Relaxed structures: P-4m2 InGaP2(100) [zincblende (110)] on Fm-3m CaSe(100)

3 cells of InGaP2(100) on 4 of CaSe(100), with [001] along [001]; the film is strained by +3.7% and −0.9% in the plane and −1.1% along its normal. The learned potential PET-MAD placed the film on the substrate, for up to three pairs of terminations. DFT then relaxed up to 6 Å on each side of the interface, with the rest of the substrate held and the rest of the film rigid, and the same atoms of each slab alone.

The interface (28 Ca, 18 Ga, 18 In, 36 P and 28 Se atoms), relaxed in r2SCAN+rVV10:
128
Lattice="4.1864 4.1864 0 -8.3727 8.3727 0 0 0 56" pbc="T T F"
Se -2.093 2.092 6.731
Se 2.094 2.092 6.731
Se -6.279 6.279 6.731
Se -2.093 6.279 6.731
Ca 0.001 -0.001 6.843
Ca -4.186 4.185 6.843
Ca 0.001 4.185 6.843
Ca -4.186 8.372 6.843
Ca -2.093 2.093 9.696
Ca 2.094 2.093 9.696
Se -0.002 4.186 9.737
Se 4.185 4.186 9.737
Ca -6.279 6.279 9.696
Ca -2.093 6.279 9.696
Se -4.188 8.372 9.737
Se -0.002 8.372 9.737
Ca 0 0 12.675
Se -2.093 2.093 12.675
Se 2.093 2.093 12.675
Ca -4.186 4.186 12.675
Ca 0 4.186 12.675
Se -6.28 6.28 12.675
Se -2.093 6.279 12.675
Ca -4.186 8.373 12.675
Se 0 0 15.635
Ca -2.093 2.093 15.635
Ca 2.093 2.093 15.635
Se -4.186 4.186 15.635
Se 0 4.186 15.635
Ca -6.28 6.279 15.635
Ca -2.093 6.279 15.635
Se -4.186 8.373 15.635
Ca 0 0 18.595
Se -2.093 2.093 18.595
Se 2.093 2.093 18.595
Ca -4.186 4.186 18.595
Ca 0 4.186 18.595
Se -6.28 6.28 18.595
Se -2.093 6.279 18.595
Ca -4.186 8.373 18.595
Ca -2.085 2.138 21.549
Ca 2.083 2.087 21.548
Se 4.176 4.18 21.548
Ca -6.239 6.292 21.549
Ca -2.119 6.257 21.528
Se -0.03 8.347 21.514
Se 0.031 4.209 21.577
Se -4.168 8.408 21.578
Se 2.04 2.048 24.435
Ca 4.147 4.154 24.402
Se -2.202 6.177 24.361
Ca -0.092 8.288 24.424
Ca 0.073 4.247 24.584
Ca -4.132 8.454 24.585
Se -2.034 2.233 24.657
Se -6.147 6.348 24.657
P -0.987 7.406 27.296
P 1.583 4.385 27.385
P -4.005 9.976 27.383
In 1.439 6.869 27.519
In -1.521 9.831 27.517
In 3.968 3.987 27.934
Ga -1.927 6.467 29.249
P -1.546 4.075 29.271
P -4.318 6.848 29.271
P 1.199 1.219 29.407
Ga 0.763 3.584 29.419
Ga -4.809 9.158 29.417
In -2.707 2.942 31.28
In -5.455 5.691 31.279
P -1.057 7.34 31.318
In 0.053 0.077 31.393
P 1.726 4.574 31.36
P -3.823 10.123 31.36
P 1.221 1.243 33.298
Ga 0.781 3.597 33.298
P -1.57 4.034 33.298
Ga -2.01 6.388 33.298
P -4.361 6.825 33.298
Ga -4.801 9.179 33.298
In 0.078 0.113 35.267
In -2.713 2.904 35.267
P 1.737 4.562 35.267
In -5.504 5.695 35.267
P -1.054 7.353 35.267
P -3.844 10.144 35.267
P 1.221 1.243 37.237
Ga 0.781 3.597 37.237
P -1.57 4.034 37.237
Ga -2.01 6.388 37.237
P -4.361 6.825 37.237
Ga -4.801 9.179 37.237
In 0.078 0.113 39.206
In -2.713 2.904 39.206
P 1.737 4.562 39.206
In -5.504 5.695 39.206
P -1.054 7.353 39.206
P -3.844 10.144 39.206
P 1.221 1.243 41.176
Ga 0.781 3.597 41.175
P -1.57 4.034 41.176
Ga -2.01 6.388 41.175
P -4.361 6.825 41.176
Ga -4.801 9.179 41.175
In 0.078 0.113 43.145
In -2.713 2.904 43.145
P 1.737 4.562 43.145
In -5.504 5.695 43.145
P -1.054 7.353 43.145
P -3.844 10.144 43.145
P 1.198 1.224 45.142
Ga 0.767 3.584 45.079
P -1.593 4.015 45.142
Ga -2.024 6.375 45.079
P -4.384 6.806 45.142
Ga -4.815 9.166 45.079
P 1.754 4.568 47.033
P -1.037 7.359 47.033
P -3.828 10.15 47.033
In 0.09 0.113 47.198
In -2.701 2.904 47.198
In -5.492 5.694 47.198
Ga 0.521 3.337 48.591
Ga -2.269 6.128 48.591
Ga -5.06 8.919 48.591
P 1.159 1.183 49.277
P -1.632 3.974 49.277
P -4.423 6.765 49.277

The strained slab of P-4m2 InGaP2(100) [zincblende (110)] alone (18 Ga, 18 In and 36 P atoms), relaxed in r2SCAN+rVV10:
72
Lattice="4.1864 4.1864 0 -8.3727 8.3727 0 0 0 35.84" pbc="T T F"
P 1.62 4.443 6.91
P -1.171 7.234 6.91
P -3.962 10.025 6.91
In 3.994 4.026 7.479
In 1.203 6.816 7.479
In -1.588 9.607 7.479
P 1.222 1.254 8.989
Ga 0.79 3.612 8.967
P -1.569 4.045 8.989
Ga -2.002 6.403 8.967
P -4.36 6.835 8.989
Ga -4.793 9.193 8.967
In 0.082 0.116 11.001
In -2.709 2.907 11.001
P 1.729 4.554 10.985
In -5.5 5.698 11.001
P -1.062 7.345 10.984
P -3.853 10.136 10.984
P 1.225 1.257 12.957
Ga 0.785 3.611 12.957
P -1.566 4.048 12.957
Ga -2.006 6.402 12.957
P -4.357 6.839 12.957
Ga -4.797 9.193 12.957
In 0.082 0.128 14.927
In -2.709 2.918 14.927
P 1.741 4.577 14.926
In -5.5 5.709 14.927
P -1.05 7.368 14.926
P -3.841 10.159 14.926
P 1.225 1.257 16.896
Ga 0.785 3.611 16.896
P -1.566 4.048 16.896
Ga -2.006 6.402 16.896
P -4.357 6.839 16.896
Ga -4.797 9.193 16.896
In 0.082 0.128 18.865
In -2.709 2.918 18.865
P 1.741 4.577 18.865
In -5.5 5.709 18.865
P -1.05 7.368 18.865
P -3.841 10.159 18.865
P 1.225 1.257 20.835
Ga 0.785 3.611 20.835
P -1.566 4.048 20.835
Ga -2.006 6.402 20.835
P -4.357 6.839 20.835
Ga -4.797 9.193 20.835
In 0.082 0.128 22.804
In -2.709 2.918 22.804
P 1.741 4.577 22.804
In -5.5 5.709 22.804
P -1.05 7.368 22.804
P -3.841 10.159 22.804
Ga 0.771 3.599 24.738
Ga -2.02 6.39 24.738
Ga -4.811 9.181 24.738
P 1.202 1.239 24.802
P -1.589 4.03 24.802
P -4.38 6.821 24.802
P 1.758 4.583 26.692
P -1.033 7.374 26.692
P -3.824 10.165 26.692
In 0.094 0.127 26.857
In -2.697 2.918 26.857
In -5.488 5.709 26.857
Ga 0.525 3.352 28.25
Ga -2.266 6.143 28.25
Ga -5.056 8.934 28.25
P 1.163 1.198 28.936
P -1.628 3.989 28.936
P -4.419 6.78 28.936

The interface (28 Ca, 18 Ga, 18 In, 36 P and 28 Se atoms), relaxed in r2SCAN+rVV10:
128
Lattice="4.1864 4.1864 0 -8.3727 8.3727 0 0 0 56" pbc="T T F"
Se -2.093 2.092 6.633
Se 2.094 2.092 6.633
Se -6.279 6.279 6.633
Se -2.093 6.279 6.633
Ca 0.001 -0.001 6.745
Ca -4.186 4.185 6.745
Ca 0.001 4.185 6.745
Ca -4.186 8.372 6.745
Ca -2.093 2.093 9.598
Ca 2.094 2.093 9.598
Se -0.002 4.186 9.64
Se 4.185 4.186 9.64
Ca -6.279 6.279 9.598
Ca -2.093 6.279 9.598
Se -4.188 8.372 9.64
Se -0.002 8.372 9.64
Ca 0 0 12.577
Se -2.093 2.093 12.577
Se 2.093 2.093 12.577
Ca -4.186 4.186 12.577
Ca 0 4.186 12.577
Se -6.28 6.28 12.577
Se -2.093 6.279 12.577
Ca -4.186 8.373 12.577
Se 0 0 15.537
Ca -2.093 2.093 15.537
Ca 2.093 2.093 15.537
Se -4.186 4.186 15.537
Se 0 4.186 15.537
Ca -6.28 6.279 15.537
Ca -2.093 6.279 15.537
Se -4.186 8.373 15.537
Ca 0 0 18.498
Se -2.093 2.093 18.498
Se 2.093 2.093 18.498
Ca -4.186 4.186 18.498
Ca 0 4.186 18.498
Se -6.28 6.28 18.498
Se -2.093 6.279 18.498
Ca -4.186 8.373 18.498
Se -4.198 8.35 21.427
Se 0.015 0.025 21.452
Se -4.16 4.201 21.477
Se -0.012 4.191 21.452
Ca -2.084 6.311 21.476
Ca 2.093 6.273 21.467
Ca -6.251 10.476 21.466
Ca -2.111 10.453 21.452
Ca -0.012 4.165 24.327
Ca -4.242 8.329 24.346
Se -2.162 10.402 24.335
Ca 0.044 0.052 24.412
Ca -4.125 4.227 24.428
Se 2.072 6.243 24.403
Se -6.195 10.511 24.448
Se -2.048 6.379 24.558
P 0.491 1.562 27.342
P -2.278 4.381 27.316
P -4.942 7.315 27.311
Ga -2.762 6.623 27.849
Ga -0.153 3.707 28.026
Ga -5.663 9.443 27.954
In -6.072 6.174 29.326
In -0.562 0.565 29.447
In -3.287 3.321 29.421
P -1.607 7.834 29.503
P -4.417 10.621 29.541
P 1.093 4.968 29.553
P -2.198 4.472 31.448
P -4.987 7.248 31.415
P 0.6 1.674 31.455
Ga 0.144 4.018 31.523
Ga -2.623 6.841 31.467
Ga -5.408 9.604 31.489
In -0.527 0.552 33.434
In -3.318 3.343 33.434
P 1.132 5.001 33.434
In -6.109 6.134 33.434
P -1.659 7.792 33.434
P -4.449 10.583 33.434
P 0.616 1.682 35.404
Ga 0.176 4.036 35.403
P -2.175 4.473 35.404
Ga -2.615 6.827 35.403
P -4.966 7.264 35.404
Ga -5.406 9.618 35.403
In -0.527 0.552 37.373
In -3.318 3.343 37.373
P 1.132 5.001 37.373
In -6.109 6.134 37.373
P -1.659 7.792 37.373
P -4.449 10.583 37.373
P 0.616 1.682 39.343
Ga 0.176 4.036 39.342
P -2.175 4.473 39.343
Ga -2.615 6.827 39.342
P -4.966 7.264 39.343
Ga -5.406 9.618 39.342
In -0.527 0.552 41.312
In -3.318 3.343 41.312
P 1.132 5.001 41.311
In -6.109 6.134 41.312
P -1.659 7.792 41.311
P -4.449 10.583 41.311
P 0.616 1.682 43.281
Ga 0.176 4.036 43.281
P -2.175 4.473 43.281
Ga -2.615 6.827 43.281
P -4.966 7.264 43.281
Ga -5.406 9.618 43.281
In -0.529 0.537 45.224
In -3.32 3.328 45.224
In -6.111 6.119 45.224
P 1.116 4.972 45.257
P -1.675 7.763 45.257
P -4.466 10.554 45.257
P 0.609 1.665 47.244
P -2.182 4.456 47.244
P -4.973 7.247 47.244
Ga 0.172 4.019 47.269
Ga -2.619 6.81 47.269
Ga -5.41 9.601 47.269
In 3.381 4.444 48.756
In 0.59 7.235 48.756
In -2.201 10.026 48.756
P 1.01 4.863 49.334
P -1.781 7.654 49.334
P -4.572 10.445 49.334

The strained slab of P-4m2 InGaP2(100) [zincblende (110)] alone (18 Ga, 18 In and 36 P atoms), relaxed in r2SCAN+rVV10:
72
Lattice="4.1864 4.1864 0 -8.3727 8.3727 0 0 0 35.84" pbc="T T F"
P 0.556 1.639 6.895
P -2.234 4.43 6.896
P -5.026 7.221 6.895
Ga -0.091 3.781 7.603
Ga -2.882 6.573 7.602
Ga -5.673 9.364 7.603
In -0.511 0.573 8.976
In -3.302 3.364 8.976
In -6.093 6.154 8.976
P 1.153 5.028 9.146
P -1.637 7.819 9.146
P -4.428 10.61 9.146
P 0.597 1.681 11.035
P -2.194 4.472 11.035
P -4.985 7.263 11.035
Ga 0.165 4.04 11.101
Ga -2.626 6.831 11.101
Ga -5.417 9.622 11.101
In -0.525 0.564 13.036
In -3.316 3.355 13.036
P 1.135 5.013 13.036
In -6.107 6.146 13.036
P -1.656 7.804 13.036
P -4.447 10.595 13.036
P 0.618 1.694 15.006
Ga 0.178 4.048 15.005
P -2.173 4.485 15.006
Ga -2.613 6.839 15.005
P -4.964 7.276 15.006
Ga -5.404 9.63 15.005
In -0.525 0.564 16.975
In -3.316 3.355 16.975
P 1.135 5.013 16.974
In -6.107 6.146 16.975
P -1.656 7.804 16.974
P -4.447 10.595 16.974
P 0.618 1.694 18.945
Ga 0.178 4.048 18.944
P -2.173 4.485 18.945
Ga -2.613 6.839 18.944
P -4.964 7.276 18.945
Ga -5.404 9.63 18.944
In -0.525 0.564 20.913
In -3.316 3.355 20.913
P 1.135 5.013 20.913
In -6.107 6.146 20.913
P -1.656 7.804 20.913
P -4.447 10.595 20.913
P 0.618 1.694 22.883
Ga 0.178 4.048 22.883
P -2.173 4.485 22.883
Ga -2.613 6.839 22.883
P -4.964 7.276 22.883
Ga -5.404 9.63 22.883
In -0.527 0.549 24.826
In -3.318 3.34 24.826
In -6.109 6.131 24.826
P 1.118 4.984 24.859
P -1.673 7.775 24.859
P -4.464 10.566 24.859
P 0.611 1.677 26.846
P -2.18 4.468 26.846
P -4.971 7.259 26.846
Ga 0.175 4.032 26.871
Ga -2.616 6.822 26.871
Ga -5.407 9.613 26.871
In 3.383 4.456 28.358
In 0.592 7.247 28.358
In -2.199 10.038 28.358
P 1.012 4.875 28.936
P -1.779 7.666 28.936
P -4.57 10.457 28.936
